Relaxed structures from a DFT study of Ag on W's site in free-standing monolayer 2H-WSe2

They can include metastable forms and reference structures, such as a clean host or a free molecule. Learned potentials proposed many of the starting structures, and made any amorphous part.

A slab (AgSe72W35, charge +1, net moment 2 μB), relaxed in r2SCAN+rVV10:
108
Lattice="19.7951 0 0 -9.8975 17.143 0 0 0 19" pbc="T T F"
Se 6.598 1.908 7.829
Se 9.902 1.906 7.828
Se 13.204 1.903 7.828
Se 0 2.144 7.775
Se 4.955 4.761 7.828
Se 8.252 4.758 7.831
Se 11.551 4.756 7.831
Se 14.848 4.754 7.831
Se -1.661 4.852 7.818
Se 1.671 4.855 7.814
Se -3.306 7.64 7.827
Se 3.309 7.643 7.827
Se 6.603 7.612 7.828
Se 9.9 7.608 7.829
Se 13.196 7.61 7.827
Se 0.001 7.66 7.825
Se -4.943 10.466 7.826
Se -1.648 10.486 7.825
Se 1.648 10.487 7.826
Se 4.941 10.466 7.825
Se 8.245 10.457 7.827
Se 11.548 10.458 7.829
Se -6.557 13.291 7.813
Se -3.284 13.324 7.828
Se 0.001 13.334 7.826
Se 3.286 13.325 7.828
Se 6.562 13.287 7.823
Se 9.892 13.312 7.838
Se -8.139 16.094 7.808
Se 8.16 16.112 7.82
Se -4.898 16.17 7.813
Se -1.639 16.19 7.828
Se 1.64 16.188 7.829
Se 4.902 16.171 7.825
Se 3.272 1.895 7.859
Se 16.536 1.885 7.86
W 6.612 0.001 9.495
W 9.898 0.004 9.496
W 13.178 0 9.497
Ag 0.236 0.229 9.498
W 14.855 2.847 9.498
W 4.948 2.858 9.496
W 8.251 2.853 9.496
W 11.553 2.852 9.497
W -1.649 2.98 9.499
W 1.638 2.987 9.497
W -3.312 5.742 9.497
W 3.319 5.746 9.496
W 6.6 5.711 9.496
W 9.901 5.708 9.496
W 13.202 5.71 9.497
W 0.006 5.769 9.497
W -1.653 8.591 9.496
W 1.654 8.592 9.496
W 4.956 8.572 9.496
W 8.25 8.559 9.496
W 11.551 8.558 9.496
W 14.839 8.57 9.496
W -3.296 11.423 9.495
W -0.001 11.434 9.496
W 3.295 11.424 9.497
W 6.585 11.397 9.497
W 9.895 11.404 9.496
W 13.206 11.407 9.496
W 8.199 14.218 9.497
W 11.594 14.188 9.495
W -4.928 14.274 9.495
W -1.641 14.284 9.495
W 1.642 14.282 9.497
W 4.928 14.269 9.497
W -6.533 17.073 9.496
W 6.56 17.065 9.498
Se 3.272 1.895 11.133
Se 16.536 1.885 11.136
Se 6.598 1.907 11.162
Se 9.901 1.906 11.165
Se 13.203 1.903 11.166
Se -0.001 2.149 11.225
Se 4.955 4.761 11.164
Se 8.252 4.758 11.162
Se 11.551 4.757 11.162
Se 14.848 4.754 11.163
Se -1.661 4.854 11.177
Se 1.671 4.856 11.179
Se -3.306 7.641 11.166
Se 3.308 7.643 11.166
Se 6.603 7.612 11.165
Se 9.9 7.608 11.163
Se 13.196 7.61 11.166
Se 0.001 7.66 11.167
Se -4.943 10.467 11.165
Se -1.649 10.486 11.166
Se 1.647 10.487 11.167
Se 4.941 10.466 11.168
Se 8.245 10.457 11.166
Se 11.549 10.458 11.163
Se -6.557 13.292 11.177
Se -3.284 13.325 11.163
Se 0 13.334 11.166
Se 3.285 13.324 11.166
Se 6.563 13.287 11.171
Se 9.893 13.312 11.154
Se -8.14 16.096 11.179
Se 8.162 16.113 11.173
Se -4.897 16.17 11.177
Se -1.64 16.19 11.163
Se 1.639 16.188 11.165
Se 4.902 16.171 11.17

A slab (AgSe72W35, charge +1, net moment 4 μB), relaxed in r2SCAN+rVV10:
108
Lattice="19.7951 0 0 -9.8975 17.143 0 0 0 19" pbc="T T F"
Se 6.588 1.904 7.832
Se 9.891 1.907 7.83
Se 13.185 1.911 7.834
Se 16.481 1.919 7.845
Se -0.038 2.08 7.817
Se -1.668 4.843 7.809
Se 1.652 4.832 7.816
Se 4.943 4.753 7.832
Se 8.241 4.758 7.834
Se 11.538 4.762 7.833
Se 14.833 4.774 7.832
Se -3.305 7.638 7.829
Se 3.305 7.634 7.833
Se 6.597 7.612 7.83
Se 9.893 7.611 7.833
Se 13.191 7.616 7.831
Se 0.001 7.651 7.831
Se -4.935 10.461 7.829
Se -1.639 10.482 7.83
Se 1.656 10.486 7.829
Se 4.951 10.474 7.833
Se 8.247 10.462 7.834
Se 11.551 10.458 7.832
Se -6.537 13.276 7.809
Se -3.271 13.318 7.831
Se 0.012 13.334 7.829
Se 3.298 13.333 7.837
Se 6.576 13.315 7.817
Se 9.902 13.313 7.845
Se -8.113 16.068 7.815
Se -4.887 16.158 7.815
Se -1.633 16.188 7.833
Se 1.649 16.194 7.833
Se 4.923 16.18 7.817
Se 3.255 1.879 7.863
Se 8.195 16.159 7.853
W 9.902 0.007 9.5
W 13.192 0.002 9.501
W 16.416 0.003 9.502
Ag 0.157 0.09 9.5
W 4.934 2.849 9.498
W 8.24 2.851 9.499
W 11.535 2.858 9.5
W 14.829 2.872 9.501
W -1.712 2.983 9.501
W 1.618 2.965 9.499
W -3.314 5.744 9.5
W 3.304 5.729 9.499
W 6.589 5.71 9.499
W 9.891 5.71 9.499
W 13.187 5.717 9.5
W -0.004 5.753 9.499
W -1.652 8.587 9.499
W 1.655 8.589 9.499
W 4.957 8.572 9.499
W 8.243 8.56 9.5
W 11.545 8.561 9.5
W 14.842 8.569 9.5
W -6.58 11.401 9.5
W -3.287 11.419 9.499
W 0.009 11.434 9.499
W 3.302 11.427 9.5
W 6.597 11.423 9.501
W 9.902 11.405 9.501
W -8.169 14.168 9.5
W 8.21 14.215 9.502
W -4.917 14.262 9.499
W -1.632 14.281 9.499
W 1.65 14.289 9.5
W 4.949 14.286 9.502
W -6.521 17.061 9.499
W -3.284 17.14 9.499
Se 3.256 1.88 11.135
Se 6.588 1.904 11.165
Se 9.89 1.907 11.169
Se 13.184 1.911 11.167
Se 16.481 1.92 11.158
Se -0.038 2.082 11.185
Se -1.668 4.844 11.19
Se 1.652 4.832 11.183
Se 4.943 4.753 11.165
Se 8.24 4.757 11.164
Se 11.538 4.762 11.167
Se 14.833 4.775 11.168
Se -3.305 7.639 11.17
Se 3.305 7.634 11.166
Se 6.597 7.611 11.169
Se 9.893 7.611 11.167
Se 13.191 7.616 11.169
Se 0.001 7.651 11.167
Se -4.934 10.461 11.17
Se -1.639 10.482 11.169
Se 1.655 10.485 11.17
Se 4.951 10.473 11.168
Se 8.247 10.462 11.167
Se 11.552 10.458 11.168
Se -6.536 13.277 11.191
Se -3.271 13.318 11.167
Se 0.011 13.334 11.17
Se 3.297 13.332 11.165
Se 6.576 13.314 11.186
Se 9.904 13.313 11.158
Se -8.114 16.07 11.183
Se -4.886 16.158 11.183
Se -1.634 16.188 11.166
Se 1.648 16.194 11.167
Se 4.922 16.181 11.186
Se 8.195 16.159 11.151

A slab (AgSe72W35, charge +1), relaxed in r2SCAN+rVV10:
108
Lattice="19.7951 0 0 -9.8975 17.143 0 0 0 19" pbc="T T F"
Se 3.265 1.878 7.845
Se 6.593 1.905 7.806
Se 9.896 1.907 7.799
Se 13.197 1.906 7.799
Se 16.528 1.885 7.826
Se 0.001 2.09 7.762
Se -1.666 4.83 7.799
Se 1.668 4.827 7.804
Se 4.95 4.754 7.805
Se 8.248 4.759 7.802
Se 11.545 4.76 7.8
Se 14.844 4.757 7.799
Se -3.305 7.634 7.798
Se 0 7.643 7.798
Se 3.305 7.632 7.8
Se 6.603 7.614 7.8
Se 9.897 7.616 7.802
Se 13.192 7.615 7.799
Se -4.938 10.462 7.801
Se -1.646 10.477 7.799
Se 1.646 10.476 7.798
Se 4.938 10.461 7.799
Se 8.253 10.475 7.803
Se 11.543 10.476 7.804
Se -6.549 13.283 7.81
Se -3.278 13.319 7.802
Se -0.001 13.327 7.799
Se 3.276 13.317 7.799
Se 6.55 13.283 7.802
Se 9.9 13.372 7.842
Se -8.101 16.099 7.787
Se 8.082 16.097 7.76
Se -4.887 16.17 7.812
Se -1.635 16.185 7.802
Se 1.631 16.184 7.799
Se 4.875 16.167 7.798
W 6.633 0 9.476
W 9.897 0.003 9.469
W 13.161 0.001 9.47
W -1.629 2.949 9.468
W 1.628 2.948 9.477
W 4.944 2.852 9.477
W 8.248 2.855 9.469
W 11.546 2.855 9.467
W 14.85 2.852 9.466
W 3.319 5.741 9.473
W 6.599 5.712 9.469
W 9.897 5.712 9.467
W 13.196 5.712 9.466
W 16.476 5.74 9.469
W 0 5.755 9.471
W -1.651 8.581 9.469
W 1.651 8.581 9.47
W 4.954 8.566 9.469
W 8.248 8.569 9.468
W 11.547 8.569 9.468
W 14.842 8.566 9.468
W -3.289 11.419 9.471
W 0 11.426 9.469
W 3.29 11.419 9.47
W 6.583 11.395 9.472
W 9.898 11.431 9.474
W 13.212 11.393 9.475
W -8.156 14.256 9.486
W -4.91 14.261 9.479
W -1.638 14.278 9.472
W 1.638 14.279 9.469
W 4.912 14.262 9.47
W 8.157 14.256 9.479
W -6.531 17.075 9.493
W 6.526 17.075 9.461
Ag -9.882 17.14 9.686
Se 3.274 1.892 11.123
Se 6.601 1.908 11.141
Se 9.898 1.909 11.136
Se 13.196 1.908 11.135
Se 16.523 1.885 11.105
Se -1.671 4.836 11.141
Se 1.669 4.838 11.146
Se 4.954 4.76 11.14
Se 8.25 4.761 11.134
Se 11.546 4.76 11.132
Se 14.841 4.757 11.134
Se -3.306 7.634 11.139
Se 0 7.646 11.141
Se 3.306 7.637 11.141
Se 6.603 7.614 11.137
Se 9.897 7.614 11.133
Se 13.192 7.612 11.136
Se -4.934 10.456 11.141
Se -1.644 10.475 11.14
Se 1.645 10.476 11.14
Se 4.936 10.459 11.14
Se 8.251 10.469 11.138
Se 11.544 10.468 11.14
Se -3.271 13.314 11.146
Se 0.001 13.326 11.141
Se 3.275 13.317 11.141
Se 6.54 13.274 11.144
Se 9.896 13.358 11.12
Se -1.628 16.184 11.142
Se 1.631 16.185 11.14
Se 4.875 16.17 11.141
Se -0.003 2.119 11.21
Se -6.539 13.269 11.151
Se -8.042 16.069 11.24
Se 8.064 16.081 11.205
Se -4.865 16.166 11.152

A slab (AgSe72W35, charge +2, net moment 1 μB), relaxed in HSE06:
108
Lattice="19.7233 0 0 -9.8616 17.0809 0 0 0 19" pbc="T T F"
Se 6.577 1.899 7.832
Se 9.862 1.902 7.829
Se 13.146 1.899 7.833
Se 0 2.109 7.761
Se 4.937 4.746 7.826
Se 8.221 4.744 7.834
Se 11.503 4.744 7.834
Se 14.786 4.746 7.826
Se -1.665 4.834 7.802
Se 1.665 4.834 7.802
Se -3.297 7.613 7.829
Se 0 7.627 7.824
Se 3.297 7.613 7.829
Se 6.581 7.59 7.832
Se 9.862 7.59 7.839
Se 13.142 7.59 7.832
Se -4.926 10.429 7.839
Se -1.641 10.445 7.83
Se 1.641 10.445 7.83
Se 4.926 10.429 7.839
Se 8.224 10.435 7.847
Se 11.5 10.435 7.847
Se -6.526 13.241 7.837
Se 6.526 13.24 7.837
Se -3.266 13.272 7.84
Se 0 13.283 7.832
Se 3.266 13.272 7.84
Se -4.859 16.098 7.824
Se -1.629 16.13 7.836
Se 1.629 16.13 7.836
Se 4.859 16.098 7.824
Se 3.265 1.878 7.852
Se 16.458 1.877 7.851
Se 9.862 13.309 7.898
Se -8.077 16.054 7.856
Se 8.076 16.053 7.855
W 6.594 0 9.502
W 9.861 0.011 9.5
W 13.129 0 9.502
W 8.221 2.844 9.497
W 11.503 2.844 9.497
W 4.93 2.851 9.492
W 14.793 2.85 9.492
W -1.63 2.967 9.465
W 1.631 2.967 9.466
W -3.303 5.718 9.491
W 0 5.733 9.483
W 3.303 5.718 9.491
W 6.574 5.694 9.496
W 9.862 5.691 9.499
W 13.149 5.694 9.496
W 4.939 8.536 9.499
W 8.216 8.535 9.505
W 11.507 8.535 9.505
W 14.784 8.536 9.5
W -1.647 8.555 9.495
W 1.647 8.555 9.495
W -3.278 11.377 9.504
W 0 11.389 9.5
W 3.278 11.377 9.504
W 6.564 11.364 9.512
W 9.862 11.377 9.521
W 13.159 11.365 9.512
W -8.114 14.174 9.539
W -4.9 14.214 9.512
W -1.63 14.231 9.503
W 1.63 14.231 9.503
W 4.9 14.214 9.512
W 8.113 14.174 9.539
W -6.464 17.024 9.509
W 6.464 17.023 9.508
Ag 9.861 16.853 9.599
Se 3.253 1.895 11.125
Se 16.471 1.895 11.124
Se 0 2.053 11.141
Se 6.573 1.906 11.161
Se 9.862 1.905 11.167
Se 13.15 1.906 11.161
Se 4.932 4.745 11.159
Se 8.218 4.743 11.16
Se 11.505 4.744 11.16
Se 14.791 4.744 11.159
Se -1.656 4.815 11.16
Se 1.656 4.816 11.16
Se -3.292 7.605 11.161
Se 0 7.615 11.157
Se 3.292 7.605 11.161
Se 6.576 7.583 11.168
Se 9.862 7.582 11.166
Se 13.147 7.583 11.168
Se -4.917 10.419 11.171
Se -1.638 10.437 11.169
Se 1.637 10.437 11.169
Se 4.917 10.419 11.171
Se 8.216 10.422 11.178
Se 11.507 10.422 11.178
Se -6.503 13.221 11.203
Se 6.502 13.221 11.203
Se -3.258 13.268 11.173
Se 0 13.28 11.172
Se 3.257 13.268 11.173
Se 9.861 13.29 11.173
Se -8.022 16.024 11.239
Se 8.022 16.023 11.239
Se -4.851 16.105 11.194
Se -1.626 16.133 11.167
Se 1.626 16.133 11.167
Se 4.851 16.105 11.193

A slab (AgSe72W35, charge +2, net moment 3 μB), relaxed in HSE06:
108
Lattice="19.7233 0 0 -9.8616 17.0809 0 0 0 19" pbc="T T F"
Se 6.572 1.899 7.833
Se 9.862 1.899 7.83
Se 13.152 1.899 7.833
Se 0 2.134 7.801
Se 4.934 4.743 7.833
Se 8.218 4.739 7.835
Se 11.505 4.739 7.835
Se 14.79 4.743 7.833
Se -1.657 4.844 7.811
Se 1.657 4.845 7.811
Se -3.296 7.614 7.833
Se 0 7.636 7.831
Se 3.296 7.614 7.833
Se 6.576 7.581 7.83
Se 9.861 7.576 7.833
Se 13.147 7.581 7.83
Se -4.926 10.428 7.831
Se 4.926 10.428 7.831
Se 8.213 10.411 7.833
Se 11.51 10.411 7.833
Se -1.643 10.45 7.83
Se 1.642 10.45 7.83
Se -6.535 13.243 7.813
Se 6.534 13.243 7.813
Se 9.861 13.24 7.838
Se -3.274 13.277 7.835
Se 0 13.287 7.83
Se 3.274 13.277 7.835
Se -8.132 16.044 7.845
Se 8.134 16.045 7.846
Se -4.884 16.106 7.812
Se -1.637 16.133 7.835
Se 1.636 16.133 7.836
Se 4.885 16.106 7.813
Se 3.256 1.887 7.862
Se 16.467 1.887 7.862
W 6.577 0 9.498
W 9.862 0.009 9.498
W 13.146 0 9.498
Ag 0.002 0.16 9.499
W 4.928 2.846 9.498
W 8.218 2.84 9.498
W 11.505 2.84 9.498
W 14.795 2.846 9.498
W -1.646 2.993 9.499
W 1.646 2.993 9.499
W -3.3 5.719 9.498
W 0 5.747 9.499
W 3.299 5.719 9.499
W 6.572 5.69 9.498
W 9.862 5.685 9.498
W 13.151 5.69 9.498
W 4.941 8.539 9.498
W 8.216 8.521 9.498
W 11.507 8.521 9.498
W 14.782 8.539 9.498
W -1.649 8.563 9.498
W 1.648 8.563 9.498
W 9.861 11.349 9.498
W -3.286 11.382 9.498
W 0 11.395 9.498
W 3.285 11.382 9.498
W 6.565 11.366 9.498
W 13.158 11.366 9.498
W 8.172 14.123 9.498
W 11.551 14.123 9.498
W -4.918 14.224 9.498
W -1.636 14.233 9.498
W 1.636 14.233 9.498
W 4.917 14.224 9.498
W -6.499 17.013 9.499
W 6.5 17.014 9.499
Se 3.256 1.887 11.135
Se 16.467 1.887 11.135
Se -8.134 16.046 11.15
Se 8.135 16.046 11.149
Se 6.572 1.899 11.163
Se 9.862 1.899 11.167
Se 13.151 1.899 11.163
Se 0 2.136 11.199
Se 4.934 4.743 11.163
Se 8.218 4.739 11.161
Se 11.505 4.739 11.161
Se 14.789 4.743 11.163
Se -1.657 4.845 11.186
Se 1.657 4.845 11.186
Se -3.296 7.614 11.164
Se 0 7.636 11.166
Se 3.296 7.614 11.164
Se 6.576 7.581 11.166
Se 9.861 7.576 11.164
Se 13.147 7.581 11.166
Se -4.926 10.428 11.166
Se 4.926 10.428 11.166
Se 8.213 10.411 11.164
Se 11.51 10.411 11.163
Se -1.643 10.451 11.167
Se 1.642 10.45 11.167
Se -6.535 13.243 11.183
Se 6.535 13.243 11.183
Se 9.861 13.24 11.158
Se -3.274 13.277 11.162
Se 0 13.288 11.167
Se 3.274 13.277 11.162
Se -4.884 16.106 11.184
Se -1.637 16.133 11.161
Se 1.636 16.133 11.161
Se 4.884 16.106 11.184

A slab (AgSe72W35, charge +2, net moment 1 μB), relaxed in HSE06:
108
Lattice="19.7233 0 0 -9.8616 17.0809 0 0 0 19" pbc="T T F"
Se 6.57 1.899 7.832
Se 9.862 1.898 7.829
Se 13.154 1.898 7.834
Se 0 2.148 7.799
Se 4.932 4.742 7.832
Se 8.218 4.737 7.834
Se 11.506 4.737 7.835
Se 14.791 4.741 7.834
Se -1.657 4.852 7.81
Se 1.657 4.852 7.809
Se -3.296 7.616 7.832
Se 0 7.641 7.83
Se 3.296 7.617 7.832
Se 6.576 7.58 7.829
Se 9.862 7.574 7.832
Se 13.147 7.579 7.829
Se -4.926 10.427 7.83
Se 4.926 10.428 7.831
Se 8.212 10.408 7.833
Se 11.51 10.408 7.832
Se -1.642 10.452 7.829
Se 1.643 10.453 7.829
Se -6.532 13.238 7.808
Se 6.533 13.241 7.811
Se 9.861 13.235 7.839
Se -3.274 13.277 7.834
Se 0.001 13.289 7.829
Se 3.275 13.278 7.836
Se -4.886 16.105 7.809
Se -1.636 16.133 7.834
Se 1.638 16.134 7.836
Se 4.886 16.105 7.813
Se 3.25 1.886 7.863
Se 16.473 1.886 7.866
Se -8.14 16.039 7.852
Se 8.14 16.044 7.856
W 6.575 0 9.496
W 9.862 0.009 9.497
W 13.148 0 9.5
Ag 0.008 0.189 9.5
W 4.927 2.846 9.496
W 8.218 2.838 9.497
W 11.506 2.838 9.498
W 14.797 2.845 9.499
W -1.644 3.004 9.5
W 1.643 3.003 9.498
W -3.299 5.721 9.498
W 3.3 5.722 9.497
W 6.571 5.688 9.497
W 9.862 5.683 9.497
W 13.152 5.688 9.498
W 0 5.753 9.498
W 4.941 8.539 9.498
W 8.215 8.518 9.498
W 11.508 8.518 9.498
W 14.782 8.539 9.498
W -1.649 8.566 9.498
W 1.649 8.566 9.498
W 9.861 11.343 9.498
W -3.286 11.382 9.497
W 0 11.397 9.498
W 3.286 11.382 9.498
W 6.566 11.365 9.499
W 13.158 11.365 9.498
W 8.167 14.11 9.501
W 11.557 14.109 9.496
W -4.919 14.224 9.497
W -1.636 14.234 9.497
W 1.636 14.234 9.499
W 4.92 14.224 9.5
W -6.5 17.007 9.498
W 6.5 17.008 9.5
Se 3.252 1.886 11.131
Se 16.473 1.886 11.134
Se -8.138 16.043 11.142
Se 8.144 16.043 11.141
Se 6.57 1.898 11.161
Se 9.861 1.898 11.166
Se 13.153 1.899 11.164
Se 0 2.151 11.201
Se 4.933 4.741 11.162
Se 8.218 4.737 11.16
Se 11.505 4.737 11.16
Se 14.791 4.742 11.164
Se -1.657 4.853 11.188
Se 1.658 4.852 11.187
Se -3.296 7.617 11.164
Se 0 7.641 11.166
Se 3.296 7.616 11.163
Se 6.576 7.579 11.166
Se 9.862 7.574 11.163
Se 13.147 7.579 11.166
Se -4.926 10.428 11.165
Se 4.926 10.427 11.166
Se 8.213 10.407 11.164
Se 11.511 10.408 11.163
Se -1.643 10.453 11.166
Se 1.642 10.453 11.167
Se -6.532 13.24 11.186
Se 6.532 13.238 11.188
Se 9.864 13.235 11.158
Se -3.274 13.277 11.16
Se 0 13.289 11.167
Se 3.274 13.277 11.162
Se -4.885 16.105 11.184
Se -1.638 16.134 11.159
Se 1.636 16.134 11.161
Se 4.886 16.105 11.188

A slab (AgSe72W35, charge +2, net moment 1 μB), relaxed in HSE06:
108
Lattice="19.7233 0 0 -9.8616 17.0809 0 0 0 19" pbc="T T F"
Se 6.57 1.899 7.833
Se 9.862 1.899 7.83
Se 13.154 1.899 7.834
Se 0 2.147 7.801
Se 4.932 4.743 7.833
Se 8.218 4.738 7.835
Se 11.506 4.738 7.835
Se 14.791 4.742 7.834
Se -1.656 4.852 7.81
Se 1.657 4.853 7.809
Se -3.296 7.617 7.833
Se 0 7.642 7.831
Se 3.296 7.617 7.833
Se 6.576 7.58 7.83
Se 9.862 7.575 7.833
Se 13.148 7.58 7.83
Se -4.926 10.428 7.831
Se 4.926 10.429 7.831
Se 8.212 10.409 7.833
Se 11.511 10.409 7.833
Se -1.642 10.453 7.829
Se 1.643 10.454 7.83
Se -6.532 13.24 7.809
Se 6.533 13.241 7.81
Se 9.862 13.236 7.839
Se -3.274 13.278 7.835
Se 0.001 13.29 7.829
Se 3.275 13.278 7.836
Se -4.886 16.106 7.81
Se -1.637 16.134 7.835
Se 1.638 16.134 7.836
Se 4.886 16.106 7.812
Se 3.25 1.887 7.864
Se 16.472 1.887 7.865
Se -8.139 16.042 7.853
Se 8.14 16.045 7.857
W 6.575 0 9.497
W 9.862 0.01 9.498
W 13.148 0 9.499
Ag 0.004 0.189 9.5
W 4.927 2.846 9.497
W 8.217 2.839 9.498
W 11.506 2.839 9.498
W 14.796 2.846 9.499
W -1.644 3.004 9.499
W 1.643 3.005 9.498
W -3.299 5.722 9.498
W 3.299 5.722 9.498
W 6.571 5.689 9.498
W 9.862 5.683 9.498
W 13.152 5.689 9.498
W 0 5.754 9.499
W 4.941 8.54 9.498
W 8.215 8.519 9.498
W 11.508 8.519 9.498
W 14.782 8.54 9.498
W -1.649 8.567 9.498
W 1.649 8.567 9.498
W 9.862 11.344 9.498
W -3.285 11.383 9.498
W 0 11.398 9.498
W 3.286 11.383 9.498
W 6.566 11.366 9.499
W 13.158 11.366 9.498
W 8.167 14.111 9.499
W 11.557 14.11 9.498
W -4.919 14.225 9.498
W -1.636 14.235 9.498
W 1.636 14.235 9.499
W 4.92 14.225 9.499
W -6.499 17.008 9.498
W 6.499 17.009 9.5
Se 3.251 1.887 11.132
Se 16.472 1.887 11.133
Se -8.14 16.044 11.141
Se 8.142 16.045 11.14
Se 6.57 1.899 11.162
Se 9.861 1.899 11.166
Se 13.153 1.899 11.164
Se 0 2.15 11.199
Se 4.932 4.742 11.163
Se 8.218 4.738 11.161
Se 11.506 4.738 11.161
Se 14.791 4.743 11.164
Se -1.657 4.853 11.188
Se 1.657 4.853 11.188
Se -3.296 7.617 11.164
Se 0 7.642 11.166
Se 3.296 7.617 11.164
Se 6.576 7.58 11.166
Se 9.862 7.575 11.163
Se 13.148 7.58 11.167
Se -4.926 10.428 11.165
Se 4.926 10.429 11.166
Se 8.212 10.408 11.164
Se 11.511 10.408 11.164
Se -1.642 10.454 11.167
Se 1.643 10.454 11.167
Se -6.532 13.24 11.187
Se 6.533 13.24 11.188
Se 9.863 13.236 11.158
Se -3.274 13.278 11.161
Se 0 13.29 11.167
Se 3.274 13.278 11.162
Se -4.885 16.106 11.185
Se -1.637 16.134 11.16
Se 1.637 16.134 11.161
Se 4.886 16.106 11.187

A slab (AgSe72W35, charge +1, net moment 2 μB), relaxed in HSE06:
108
Lattice="19.7233 0 0 -9.8616 17.0809 0 0 0 19" pbc="T T F"
Se 6.573 1.9 7.835
Se 9.865 1.898 7.834
Se 13.157 1.895 7.834
Se 0.002 2.154 7.775
Se 4.935 4.744 7.835
Se 8.221 4.739 7.837
Se 11.509 4.738 7.837
Se 14.795 4.736 7.837
Se -1.656 4.843 7.822
Se 1.665 4.847 7.819
Se -3.295 7.615 7.833
Se 0 7.637 7.831
Se 3.296 7.618 7.833
Se 6.577 7.583 7.834
Se 9.864 7.578 7.835
Se 13.149 7.58 7.833
Se -4.926 10.428 7.832
Se -1.643 10.45 7.831
Se 4.921 10.427 7.83
Se 8.213 10.415 7.833
Se 11.508 10.416 7.835
Se 1.641 10.451 7.832
Se -6.534 13.243 7.817
Se 6.535 13.235 7.826
Se -3.273 13.276 7.834
Se -0.001 13.286 7.831
Se 3.272 13.275 7.833
Se 9.855 13.255 7.843
Se -8.113 16.036 7.821
Se 8.123 16.042 7.821
Se -4.88 16.109 7.818
Se -1.634 16.131 7.835
Se 1.633 16.128 7.835
Se 4.882 16.11 7.828
Se 3.258 1.889 7.868
Se 16.481 1.877 7.868
W 6.586 0 9.498
W 9.862 0.004 9.499
W 13.13 -0.001 9.499
Ag 0.211 0.229 9.5
W 4.93 2.848 9.499
W 8.22 2.842 9.499
W 11.511 2.84 9.499
W 14.802 2.836 9.499
W -1.635 2.979 9.5
W 1.631 2.987 9.499
W -3.3 5.725 9.499
W 3.306 5.729 9.499
W 6.575 5.689 9.499
W 9.865 5.685 9.499
W 13.154 5.687 9.499
W 0.005 5.755 9.499
W 4.937 8.541 9.499
W 8.219 8.524 9.499
W 11.509 8.524 9.499
W 14.785 8.54 9.499
W -1.648 8.563 9.499
W 1.647 8.563 9.499
W -3.285 11.382 9.499
W -0.002 11.394 9.499
W 3.282 11.383 9.499
W 6.558 11.355 9.498
W 9.859 11.356 9.498
W 13.159 11.365 9.498
W 11.551 14.132 9.497
W -4.912 14.223 9.498
W -1.637 14.232 9.499
W 1.635 14.23 9.499
W 4.908 14.216 9.498
W 8.168 14.153 9.497
W -6.507 17.007 9.498
W 6.535 16.994 9.498
Se 3.258 1.888 11.129
Se 16.481 1.877 11.13
Se 6.573 1.899 11.162
Se 9.865 1.898 11.164
Se 13.157 1.895 11.164
Se 0.002 2.156 11.225
Se 4.935 4.744 11.163
Se 8.221 4.739 11.161
Se 11.509 4.738 11.161
Se 14.795 4.736 11.162
Se -1.656 4.843 11.177
Se 1.665 4.847 11.179
Se -3.295 7.615 11.165
Se 0 7.637 11.167
Se 3.296 7.618 11.165
Se 6.578 7.583 11.164
Se 9.864 7.578 11.163
Se 13.148 7.581 11.165
Se -4.926 10.429 11.165
Se 4.921 10.427 11.167
Se 8.213 10.416 11.164
Se 11.508 10.417 11.162
Se -1.644 10.45 11.166
Se 1.641 10.451 11.166
Se -6.535 13.243 11.178
Se 6.536 13.236 11.17
Se -3.274 13.276 11.162
Se -0.001 13.286 11.166
Se 3.272 13.276 11.164
Se 9.855 13.255 11.152
Se -8.114 16.036 11.174
Se 8.124 16.043 11.174
Se -4.88 16.109 11.178
Se -1.635 16.131 11.162
Se 1.633 16.128 11.163
Se 4.883 16.11 11.169
